Relaxed structures: P3221 SiO2(10-10) on Pca21 Bi2MoO6(120)

4 cells of SiO2(10-10) on 1 of Bi2MoO6(120), with [0001] along [001]; the film is strained by +1.7% and +0.2% in the plane and −0.4% along its normal. The learned potential PET-MAD placed the film on the substrate, for up to three pairs of terminations. DFT then relaxed up to 6 Å on each side of the interface, with the rest of the substrate held and the rest of the film rigid, and the same atoms of each slab alone.

The strained slab of P3221 SiO2(10-10) alone (120 O and 60 Si atoms), relaxed in r2SCAN+rVV10:
180
Lattice="5.4732 0 0 0 19.5393 0 0 0 34.56" pbc="T T F"
O 1.293 16.915 6.64
O 2.211 3.172 7.13
O 0.953 10.966 7.135
O 0.178 8.126 7.317
O 3.02 8.074 7.499
O 3.459 18.371 7.507
O 5.42 1.238 7.636
O 2.86 13.103 7.575
O 3.553 10.589 7.721
Si 4.282 9.125 7.84
Si 2.284 17.149 7.774
O 1.867 5.756 7.895
Si 1.58 7.492 7.942
Si 2.171 11.54 7.885
Si 1.39 1.947 7.952
Si 4.071 0.158 8.172
Si 3.705 14.262 8.207
O 3.259 15.763 8.209
Si 2.466 4.326 8.277
O 2.685 1.08 8.429
O 5.054 13.873 8.952
O 1.043 3.252 9.105
O 3.912 4.25 9.129
O 1.503 17.497 9.256
O 4.665 9.194 9.409
O 1.384 7.595 9.55
O 1.592 12.026 9.456
O 4.816 19.217 9.492
Si 5.204 3.657 10.129
Si 0.353 12.879 10.051
Si 0.243 18.019 10.115
Si 0.097 8.236 10.287
O 4.502 2.352 10.729
O 4.57 7.04 10.741
O 4.591 12.041 10.708
O 4.651 16.924 10.704
O 0.92 13.883 11.215
O 0.714 4.314 11.289
O 0.829 18.851 11.373
O 0.716 9.084 11.485
O 3.211 0.343 11.864
O 3.214 5.191 11.853
O 3.2 10.103 11.858
O 3.209 15.007 11.854
Si 3.868 1.774 12.115
Si 3.857 6.666 12.123
Si 3.878 11.566 12.077
Si 3.894 16.46 12.067
Si 2.041 4.232 12.389
Si 2.041 9.117 12.389
Si 2.041 14.002 12.389
Si 2.041 18.887 12.389
O 2.683 2.771 12.621
O 2.683 7.656 12.621
O 2.683 12.541 12.621
O 2.683 17.425 12.621
O 5.058 1.739 13.193
O 5.058 6.624 13.193
O 5.058 11.509 13.193
O 5.058 16.394 13.193
O 1.41 4.764 13.775
O 1.41 9.649 13.775
O 1.41 14.534 13.775
O 1.41 19.419 13.775
Si 0.215 0.807 14.347
Si 0.215 5.692 14.347
Si 0.215 10.577 14.347
Si 0.215 15.461 14.347
O 4.493 4.764 14.921
O 4.493 9.649 14.921
O 4.493 14.534 14.921
O 4.493 19.419 14.921
O 0.843 1.74 15.503
O 0.843 6.625 15.503
O 0.843 11.51 15.503
O 0.843 16.395 15.503
O 3.22 2.771 16.074
O 3.22 7.655 16.074
O 3.22 12.54 16.074
O 3.22 17.425 16.074
Si 3.862 4.232 16.306
Si 3.862 9.117 16.306
Si 3.862 14.002 16.306
Si 3.862 18.887 16.306
Si 2.041 1.79 16.59
Si 2.041 6.675 16.59
Si 2.041 11.559 16.59
Si 2.041 16.444 16.59
O 2.683 0.329 16.823
O 2.683 5.213 16.823
O 2.683 10.098 16.823
O 2.683 14.983 16.823
O 5.058 4.182 17.394
O 5.058 9.066 17.394
O 5.058 13.951 17.394
O 5.058 18.836 17.394
O 1.41 2.322 17.976
O 1.41 7.207 17.976
O 1.41 12.091 17.976
O 1.41 16.976 17.976
Si 0.215 3.249 18.549
Si 0.215 8.134 18.549
Si 0.215 13.019 18.549
Si 0.215 17.904 18.549
O 4.493 2.322 19.123
O 4.493 7.207 19.123
O 4.493 12.092 19.123
O 4.493 16.976 19.123
O 0.843 4.183 19.705
O 0.843 9.067 19.705
O 0.843 13.952 19.705
O 0.843 18.837 19.705
O 3.22 0.328 20.276
O 3.22 5.213 20.276
O 3.22 10.098 20.276
O 3.22 14.983 20.276
Si 3.862 1.79 20.508
Si 3.862 6.675 20.508
Si 3.862 11.559 20.508
Si 3.862 16.444 20.508
Si 2.041 4.232 20.792
Si 2.041 9.117 20.792
Si 2.041 14.002 20.792
Si 2.041 18.887 20.792
O 2.683 2.771 21.025
O 2.683 7.656 21.025
O 2.683 12.541 21.025
O 2.683 17.425 21.025
O 5.058 1.739 21.596
O 5.058 6.624 21.596
O 5.058 11.509 21.596
O 5.058 16.394 21.596
O 1.413 4.767 22.18
O 1.413 9.652 22.18
O 1.413 14.537 22.18
O 1.413 19.422 22.18
Si 0.213 0.804 22.748
Si 0.213 5.689 22.748
Si 0.213 10.574 22.748
Si 0.213 15.459 22.748
O 4.503 4.762 23.339
O 4.503 9.647 23.339
O 4.503 14.532 23.339
O 4.503 19.417 23.339
O 0.817 1.733 23.921
O 0.817 6.618 23.921
O 0.817 11.503 23.921
O 0.817 16.388 23.921
O 3.182 2.794 24.432
O 3.182 7.678 24.432
O 3.182 12.563 24.432
O 3.182 17.448 24.432
Si 3.839 4.239 24.708
Si 3.839 9.123 24.708
Si 3.839 14.008 24.708
Si 3.839 18.893 24.708
Si 2.032 1.809 24.988
Si 2.032 6.694 24.988
Si 2.032 11.579 24.988
Si 2.032 16.463 24.988
O 2.696 0.363 25.228
O 2.696 5.248 25.228
O 2.696 10.133 25.228
O 2.696 15.018 25.228
O 5.011 4.082 25.825
O 5.011 8.967 25.825
O 5.011 13.852 25.825
O 5.011 18.737 25.825
O 1.409 2.365 26.373
O 1.409 7.25 26.373
O 1.409 12.134 26.373
O 1.409 17.019 26.373
Si 5.45 2.913 26.852
Si 5.45 7.798 26.852
Si 5.45 12.683 26.852
Si 5.45 17.568 26.852
O 4.627 2.363 27.989
O 4.627 7.248 27.989
O 4.627 12.133 27.989
O 4.627 17.017 27.989

The interface (32 Bi, 16 Mo, 216 O and 60 Si atoms), relaxed in r2SCAN+rVV10:
324
Lattice="5.4732 0 0 0 19.5393 0 0 0 56" pbc="T T F"
O 0.053 4.756 7.347
O 3.949 7.05 7.54
Bi 0.393 9.632 8.011
Mo 5.235 6.16 8.28
O 0.997 7.616 8.259
Bi 0.252 2.236 9.235
O 0.563 13.895 9.22
O 1.814 5.393 9.432
O 1.804 10.002 9.426
O 3.712 3.267 9.491
O 4.542 9.585 9.596
O 1.604 0.465 9.663
O 4.474 0.601 9.749
O 4.536 5.757 9.905
Bi 2.831 8.184 10.001
Bi 0.222 18.354 10.012
O 3.888 15.178 10.312
Mo 2.758 4.421 10.515
Mo 5.296 14.213 10.717
O 1.367 3.258 11.01
Bi 2.857 0.572 11.461
O 1.827 13.014 11.454
Bi 5.406 10.252 11.568
O 4.615 12.747 11.577
O 1.609 18.23 11.712
O 4.365 18.286 11.729
O 1.493 8.42 11.799
O 4.227 8.393 11.918
O 0.664 15.398 11.878
O 4.144 3.149 12.031
O 2.952 5.499 11.955
O 0.559 1.127 12.292
O 3.229 10.775 12.348
Bi 2.798 16.29 12.31
Bi 0.072 6.602 12.392
Mo 2.772 12.544 12.805
Mo 0.07 2.737 13.005
O 0.607 4.431 13.517
O 3.346 14.204 13.454
Bi 2.738 8.821 13.618
Bi 0.043 18.538 13.606
O 0.512 9.777 13.955
O 1.467 12.21 13.992
O 3.339 19.484 13.996
O 2.032 2.37 14.061
O 1.545 6.947 14.08
O 4.35 16.717 14.094
O 4.282 6.89 14.164
O 1.613 16.672 14.159
Bi 2.755 5.149 14.44
O 4.769 2.103 14.457
O 4.203 11.834 14.548
Bi 0.076 14.911 14.457
Mo 2.839 1.269 15.2
Mo 0.102 11.001 15.289
O 1.467 0.436 15.941
Bi 0.018 7.121 16.049
O 2.032 10.167 16.031
Bi 2.813 16.898 16.031
O 1.545 5.38 16.325
O 4.35 15.137 16.329
O 4.282 5.323 16.408
O 4.769 9.899 16.427
O 1.613 15.092 16.395
O 4.203 0.06 16.497
O 3.249 2.493 16.534
O 0.602 12.325 16.492
O 3.249 7.827 16.838
O 0.602 17.612 16.764
Bi 0.018 3.487 16.895
Bi 2.813 13.271 16.882
Mo 2.839 9.52 17.477
Mo 0.102 19.221 17.545
Bi 2.755 5.715 18.128
Bi 0.076 15.471 18.141
O 0.512 1.376 18.185
O 3.339 11.13 18.258
O 0.512 6.71 18.489
O 1.467 9.142 18.526
O 3.339 16.417 18.531
O 1.545 3.879 18.614
O 4.35 13.649 18.628
O 2.032 18.842 18.596
O 4.282 3.823 18.698
O 1.613 13.605 18.693
Bi 2.755 2.081 18.974
Bi 0.076 11.844 18.991
O 4.769 18.575 18.991
O 4.203 8.766 19.082
Mo 2.839 17.741 19.734
Mo 0.102 7.933 19.823
O 1.467 16.908 20.475
Bi 0.018 4.054 20.583
O 2.032 7.099 20.566
Bi 2.813 13.831 20.565
O 1.545 2.312 20.859
O 4.277 2.273 20.927
O 4.762 6.799 20.904
O 4.35 12.069 20.864
O 1.608 12.052 20.979
O 4.24 16.573 21.036
O 0.558 9.215 21.138
O 3.228 18.994 21.051
O 3.161 4.76 21.325
Bi 0.015 0.418 21.365
O 0.623 14.556 21.54
Bi 2.691 10.213 21.59
Mo 2.831 6.433 21.989
Mo 0.056 16.186 22.217
Bi 2.773 2.65 22.649
O 3.407 8.086 22.726
Bi 0.05 12.444 22.727
O 0.569 17.948 22.661
O 1.6 0.783 23.018
O 0.655 3.696 22.979
O 1.429 6.189 23.017
O 4.377 0.728 23.231
O 3.365 13.309 23.27
Bi 2.661 18.369 23.337
O 1.542 10.454 23.426
O 4.277 10.632 23.398
O 4.19 5.683 23.49
O 1.894 15.96 23.472
Bi 5.374 8.765 23.551
O 4.584 15.718 23.57
Mo 0.112 4.954 24.301
Mo 2.542 14.515 24.398
Bi 0.257 1.161 24.846
O 1.127 13.586 24.852
O 2.127 4.393 25.007
O 4.746 3.643 25.234
O 1.726 18.845 25.244
O 0.405 6.292 25.443
O 4.096 8.966 25.421
Bi 2.979 10.796 25.375
O 2.789 1.849 25.653
O 3.303 14.851 25.892
O 4.759 19.2 26.097
Bi 2.936 7.292 26.189
Mo 2.975 3.648 26.376
Bi 2.926 19.483 26.794
O 1.834 9.121 26.917
O 3.797 4.995 27.117
O 3.891 11.707 27.242
O 1.423 3.808 27.456
O 3.397 17.434 27.73
O 3.804 2.401 27.865
O 3.741 7.527 28.029
O 0.377 16.043 28.035
O 0.785 11.068 28.281
O 0.652 6.203 28.403
Si 1.416 9.583 28.433
Si 4.884 11.89 28.452
O 0.639 1.459 28.632
O 0.01 13.466 28.554
Si 4.657 17.086 28.583
Si 0.902 14.718 28.691
Si 1.141 4.711 28.767
Si 1.174 19.531 28.829
Si 4.854 2.457 29.046
Si 4.999 7.249 28.954
O 0.088 18.397 29.001
O 0.328 8.632 29.158
O 5.449 3.875 29.534
O 2.615 9.718 29.521
O 2.203 14.68 29.591
O 2.477 4.822 29.682
O 2.4 19.38 29.841
O 4.24 11.692 29.95
O 4.255 16.33 29.998
O 4.26 1.752 30.379
O 4.392 6.676 30.354
Si 3.152 10.71 30.664
Si 3.051 15.552 30.736
Si 3.127 5.777 30.811
Si 3.047 0.873 30.916
O 1.949 11.603 31.33
O 1.845 1.821 31.385
O 1.927 6.72 31.363
O 1.912 16.51 31.353
O 3.804 9.83 31.864
O 3.739 14.644 31.883
O 3.691 4.818 31.987
O 3.658 19.445 32.035
O 0.639 3.842 32.529
O 0.632 8.711 32.531
O 0.619 13.586 32.492
O 0.617 18.48 32.485
Si 1.272 7.247 32.736
Si 1.285 12.11 32.716
Si 1.27 17.027 32.748
Si 1.254 2.388 32.769
Si 4.921 4.809 33.028
Si 4.921 9.693 33.028
Si 4.921 14.578 33.028
Si 4.921 19.463 33.028
O 0.091 1.385 33.261
O 0.091 6.27 33.261
O 0.091 11.155 33.261
O 0.091 16.04 33.261
O 2.466 2.417 33.832
O 2.466 7.302 33.832
O 2.466 12.186 33.832
O 2.466 17.071 33.832
O 4.291 4.277 34.414
O 4.291 9.161 34.414
O 4.291 14.046 34.414
O 4.291 18.931 34.414
Si 3.096 3.349 34.987
Si 3.096 8.234 34.987
Si 3.096 13.119 34.987
Si 3.096 18.003 34.987
O 1.901 4.276 35.561
O 1.901 9.161 35.561
O 1.901 14.046 35.561
O 1.901 18.931 35.561
O 3.724 2.416 36.143
O 3.724 7.301 36.143
O 3.724 12.186 36.143
O 3.724 17.07 36.143
O 0.628 1.385 36.714
O 0.628 6.27 36.714
O 0.628 11.155 36.714
O 0.628 16.04 36.714
Si 1.27 4.809 36.946
Si 1.27 9.693 36.946
Si 1.27 14.578 36.946
Si 1.27 19.463 36.946
Si 4.921 2.366 37.23
Si 4.921 7.251 37.23
Si 4.921 12.136 37.23
Si 4.921 17.021 37.23
O 0.091 3.827 37.463
O 0.091 8.712 37.463
O 0.091 13.597 37.463
O 0.091 18.482 37.463
O 2.466 4.859 38.034
O 2.466 9.744 38.034
O 2.466 14.629 38.034
O 2.466 19.514 38.034
O 4.291 1.834 38.616
O 4.291 6.719 38.616
O 4.291 11.604 38.616
O 4.291 16.489 38.616
Si 3.096 0.907 39.189
Si 3.096 5.791 39.189
Si 3.096 10.676 39.189
Si 3.096 15.561 39.189
O 1.901 1.834 39.763
O 1.901 6.719 39.763
O 1.901 11.604 39.763
O 1.901 16.488 39.763
O 3.724 4.858 40.344
O 3.724 9.743 40.344
O 3.724 14.628 40.344
O 3.724 19.513 40.344
O 0.628 3.828 40.916
O 0.628 8.713 40.916
O 0.628 13.598 40.916
O 0.628 18.482 40.916
Si 1.27 2.366 41.148
Si 1.27 7.251 41.148
Si 1.27 12.136 41.148
Si 1.27 17.021 41.148
Si 4.921 4.809 41.432
Si 4.921 9.693 41.432
Si 4.921 14.578 41.432
Si 4.921 19.463 41.432
O 0.091 1.385 41.665
O 0.091 6.27 41.665
O 0.091 11.155 41.665
O 0.091 16.04 41.665
O 2.466 2.417 42.236
O 2.466 7.302 42.236
O 2.466 12.186 42.236
O 2.466 17.071 42.236
O 4.294 4.274 42.819
O 4.294 9.159 42.819
O 4.294 14.043 42.819
O 4.294 18.928 42.819
Si 3.094 3.352 43.388
Si 3.094 8.236 43.388
Si 3.094 13.121 43.388
Si 3.094 18.006 43.388
O 1.91 4.278 43.978
O 1.91 9.163 43.978
O 1.91 14.048 43.978
O 1.91 18.933 43.978
O 3.698 2.423 44.56
O 3.698 7.308 44.56
O 3.698 12.193 44.56
O 3.698 17.077 44.56
O 0.59 1.362 45.072
O 0.59 6.247 45.072
O 0.59 11.132 45.072
O 0.59 16.017 45.072
Si 1.247 4.802 45.347
Si 1.247 9.687 45.347
Si 1.247 14.572 45.347
Si 1.247 19.457 45.347
Si 4.913 2.347 45.627
Si 4.913 7.232 45.627
Si 4.913 12.117 45.627
Si 4.913 17.002 45.627
O 0.104 3.792 45.867
O 0.104 8.677 45.867
O 0.104 13.562 45.867
O 0.104 18.447 45.867
O 2.419 0.074 46.465
O 2.419 4.959 46.465
O 2.419 9.844 46.465
O 2.419 14.728 46.465
O 4.29 1.791 47.012
O 4.29 6.676 47.012
O 4.29 11.561 47.012
O 4.29 16.446 47.012
Si 2.858 1.243 47.492
Si 2.858 6.128 47.492
Si 2.858 11.012 47.492
Si 2.858 15.897 47.492
O 2.035 1.793 48.628
O 2.035 6.678 48.628
O 2.035 11.563 48.628
O 2.035 16.448 48.628

The interface (32 Bi, 16 Mo, 216 O and 60 Si atoms), relaxed in r2SCAN+rVV10:
324
Lattice="5.4732 0 0 0 19.5393 0 0 0 56" pbc="T T F"
O 0.156 5.179 7.355
O 3.651 7.038 7.9
Mo 5.077 6.279 8.539
O 0.628 7.691 9.053
O 0.793 13.963 9.213
Bi 0.195 2.268 9.348
O 1.781 5.245 9.528
Bi 2.814 11.96 9.525
O 3.595 3.028 9.616
O 1.574 0.433 9.714
O 1.47 10.358 9.695
O 4.472 0.548 9.834
Bi 2.615 8.443 9.815
O 4.085 10.295 9.782
O 4.462 5.443 10.091
O 4.035 15.301 10.129
Bi 0.206 18.336 10.073
Mo 2.772 4.371 10.605
Mo 5.345 14.275 10.649
O 1.313 3.134 11.145
O 4.475 12.756 11.229
O 1.829 12.81 11.403
Bi 2.801 0.66 11.462
Bi 5.444 10.233 11.477
O 1.533 8.384 11.801
O 1.622 18.218 11.783
O 4.364 18.231 11.824
O 4.279 8.361 11.864
O 0.659 15.278 11.942
O 4.126 3.127 12.101
O 2.785 5.421 12.085
O 0.519 1.037 12.399
Bi 0.1 6.636 12.361
Bi 2.857 16.432 12.393
O 3.263 10.809 12.458
Mo 2.788 12.482 12.918
Mo 0.075 2.747 13.047
O 3.452 14.115 13.426
O 0.578 4.409 13.6
Bi 2.802 8.713 13.603
Bi 0.033 18.65 13.661
O 0.512 9.777 14.001
O 1.467 12.21 14.038
O 3.339 19.484 14.043
O 2.032 2.37 14.108
O 1.545 6.947 14.127
O 4.35 16.717 14.14
O 4.282 6.89 14.21
O 1.613 16.672 14.205
O 4.769 2.103 14.504
Bi 2.755 5.149 14.486
Bi 0.076 14.911 14.504
O 4.203 11.834 14.594
Mo 2.839 1.269 15.246
Mo 0.102 11.001 15.335
O 1.467 0.436 15.987
Bi 0.018 7.121 16.095
O 2.032 10.167 16.078
Bi 2.813 16.898 16.078
O 1.545 5.38 16.371
O 1.613 15.092 16.441
O 4.35 15.137 16.376
O 4.203 0.06 16.543
O 4.282 5.323 16.455
O 4.769 9.899 16.473
O 0.602 12.325 16.538
O 3.249 2.493 16.58
O 0.602 17.612 16.811
Bi 0.018 3.487 16.942
O 3.249 7.827 16.884
Bi 2.813 13.271 16.928
Mo 2.839 9.52 17.524
Mo 0.102 19.221 17.592
O 0.512 1.376 18.231
Bi 2.755 5.715 18.174
Bi 0.076 15.471 18.187
O 3.339 11.13 18.305
O 0.512 6.71 18.535
O 1.467 9.142 18.572
O 3.339 16.417 18.577
O 2.032 18.842 18.642
O 4.282 3.823 18.745
O 1.545 3.879 18.661
O 1.613 13.605 18.74
O 4.35 13.649 18.674
Bi 2.755 2.081 19.02
Bi 0.076 11.844 19.038
O 4.769 18.575 19.038
O 4.203 8.766 19.128
Mo 2.839 17.741 19.78
Mo 0.102 7.933 19.87
O 1.467 16.908 20.522
Bi 0.018 4.054 20.63
O 2.032 7.099 20.612
Bi 2.813 13.831 20.612
O 1.545 2.312 20.905
O 4.35 12.069 20.91
O 4.212 16.325 20.924
O 4.331 2.205 20.959
O 4.769 6.852 21.012
O 0.648 9.278 21.022
O 1.64 12.013 21.055
O 3.325 18.874 21.129
O 3.25 4.723 21.163
Bi 5.458 0.42 21.449
Bi 2.813 10.11 21.537
O 0.973 14.586 21.77
Mo 2.804 6.311 21.992
Mo 5.406 16.03 22.195
Bi 0.184 12.248 22.743
Bi 2.731 2.577 22.764
O 1.374 5.804 22.889
O 3.267 7.827 22.977
O 0.436 17.546 23.011
O 4.264 0.702 23.239
O 1.494 0.782 23.257
O 1.599 10.611 23.31
O 4.288 10.616 23.277
O 0.526 3.398 23.401
O 4.486 15.271 23.445
O 4.057 5.316 23.475
Bi 0.368 8.528 23.849
Bi 2.648 18.577 23.841
Mo 0.014 4.849 24.427
O 2.781 13.318 24.82
Bi 5.357 1.066 25.125
O 0.23 6.6 25.074
O 2.192 16.146 25.12
O 3.076 2.114 25.179
Bi 3.078 10.628 25.152
O 1.898 4.537 25.433
O 1.834 8.872 25.441
O 4.455 8.959 25.422
O 1.201 18.771 25.534
Bi 3.277 7.166 25.631
O 4.041 18.875 25.582
Bi 5.314 17.158 25.739
O 4.694 4.097 25.793
Mo 2.266 14.574 25.917
O 0.65 14.238 26.37
Mo 2.674 3.314 26.47
O 1.365 2.514 27.212
O 4.356 11.196 27.301
O 4.157 1.834 27.465
O 3.291 14.837 27.477
O 4.024 7.038 27.633
O 4.993 16.89 27.899
O 3.121 4.498 27.957
Si 3.616 5.868 28.642
Si 3.953 15.87 28.557
Si 3.819 1.276 28.844
Si 3.933 11.028 28.751
O 2.67 11.79 29.348
O 2.739 16.701 29.294
O 2.403 6.514 29.544
O 4.643 0.184 29.64
O 2.568 1.84 29.6
O 4.8 5.449 29.689
O 4.574 14.88 29.716
O 4.626 10.092 29.824
O 1.358 8.8 30.493
O 1.368 13.771 30.478
O 1.455 18.708 30.479
O 1.361 4.019 30.585
Si 2.057 17.201 30.65
Si 1.98 7.329 30.838
Si 2.052 12.35 30.752
Si 0.201 0.077 30.916
Si 1.88 2.541 30.885
Si 0.19 14.812 30.892
Si 0.199 5.1 30.97
Si 0.269 9.87 30.997
O 0.835 16.265 31.134
O 0.634 1.592 31.265
O 0.943 11.307 31.266
O 0.85 6.449 31.594
O 3.256 7.541 31.809
O 3.258 12.428 31.812
O 3.146 17.208 31.852
O 3.023 2.493 32.012
O 4.826 4.434 32.167
O 4.932 19.073 32.221
O 5.007 14.322 32.292
O 5.01 9.428 32.352
Si 3.79 18.195 32.945
Si 3.767 3.552 32.97
Si 3.845 8.487 32.963
Si 3.865 13.396 32.958
O 2.635 4.544 33.547
O 2.656 9.426 33.539
O 2.665 14.311 33.543
O 2.648 19.177 33.541
O 4.488 2.695 34.124
O 4.488 7.579 34.124
O 4.488 12.464 34.124
O 4.488 17.349 34.124
O 1.393 1.664 34.696
O 1.393 6.549 34.696
O 1.393 11.434 34.696
O 1.393 16.319 34.696
Si 2.034 0.202 34.928
Si 2.034 5.087 34.928
Si 2.034 9.972 34.928
Si 2.034 14.857 34.928
Si 0.213 2.645 35.212
Si 0.213 7.53 35.212
Si 0.213 12.415 35.212
Si 0.213 17.299 35.212
O 0.856 4.106 35.445
O 0.856 8.991 35.445
O 0.856 13.876 35.445
O 0.856 18.761 35.445
O 3.23 0.253 36.016
O 3.23 5.138 36.016
O 3.23 10.023 36.016
O 3.23 14.907 36.016
O 5.055 2.113 36.598
O 5.055 6.998 36.598
O 5.055 11.882 36.598
O 5.055 16.767 36.598
Si 3.86 1.185 37.171
Si 3.86 6.07 37.171
Si 3.86 10.955 37.171
Si 3.86 15.84 37.171
O 2.666 2.113 37.745
O 2.666 6.997 37.745
O 2.666 11.882 37.745
O 2.666 16.767 37.745
O 4.488 0.252 38.326
O 4.488 5.137 38.326
O 4.488 10.022 38.326
O 4.488 14.907 38.326
O 1.393 4.106 38.898
O 1.393 8.991 38.898
O 1.393 13.876 38.898
O 1.393 18.761 38.898
Si 2.034 2.645 39.13
Si 2.034 7.53 39.13
Si 2.034 12.414 39.13
Si 2.034 17.299 39.13
Si 0.213 0.202 39.414
Si 0.213 5.087 39.414
Si 0.213 9.972 39.414
Si 0.213 14.857 39.414
O 0.856 1.664 39.647
O 0.856 6.548 39.647
O 0.856 11.433 39.647
O 0.856 16.318 39.647
O 3.23 2.695 40.218
O 3.23 7.58 40.218
O 3.23 12.465 40.218
O 3.23 17.35 40.218
O 5.055 4.555 40.8
O 5.055 9.44 40.8
O 5.055 14.325 40.8
O 5.055 19.21 40.8
Si 3.86 3.628 41.372
Si 3.86 8.512 41.372
Si 3.86 13.397 41.372
Si 3.86 18.282 41.372
O 2.666 4.555 41.946
O 2.666 9.44 41.946
O 2.666 14.325 41.946
O 2.666 19.209 41.946
O 4.488 2.695 42.528
O 4.488 7.579 42.528
O 4.488 12.464 42.528
O 4.488 17.349 42.528
O 1.393 1.664 43.1
O 1.393 6.549 43.1
O 1.393 11.434 43.1
O 1.393 16.319 43.1
Si 2.034 0.202 43.331
Si 2.034 5.087 43.331
Si 2.034 9.972 43.331
Si 2.034 14.857 43.331
Si 0.206 2.647 43.617
Si 0.206 7.532 43.617
Si 0.206 12.417 43.617
Si 0.206 17.302 43.617
O 0.863 4.104 43.866
O 0.863 8.989 43.866
O 0.863 13.873 43.866
O 0.863 18.758 43.866
O 3.253 0.229 44.405
O 3.253 5.113 44.405
O 3.253 9.998 44.405
O 3.253 14.883 44.405
O 4.993 2.152 44.989
O 4.993 7.036 44.989
O 4.993 11.921 44.989
O 4.993 16.806 44.989
Si 3.844 1.18 45.571
Si 3.844 6.065 45.571
Si 3.844 10.95 45.571
Si 3.844 15.835 45.571
O 2.575 1.887 46.241
O 2.575 6.772 46.241
O 2.575 11.657 46.241
O 2.575 16.542 46.241
O 4.614 0.261 46.686
O 4.614 5.146 46.686
O 4.614 10.031 46.686
O 4.614 14.916 46.686
O 0.981 3.446 47.461
O 0.981 8.331 47.461
O 0.981 13.216 47.461
O 0.981 18.1 47.461
Si 0.406 4.879 47.572
Si 0.406 9.764 47.572
Si 0.406 14.648 47.572
Si 0.406 19.533 47.572
Si 2.226 2.377 47.798
Si 2.226 7.262 47.798
Si 2.226 12.147 47.798
Si 2.226 17.032 47.798
O 1.227 1.095 48.319
O 1.227 5.98 48.319
O 1.227 10.865 48.319
O 1.227 15.75 48.319
O 3.417 2.853 48.63
O 3.417 7.738 48.63
O 3.417 12.622 48.63
O 3.417 17.507 48.63
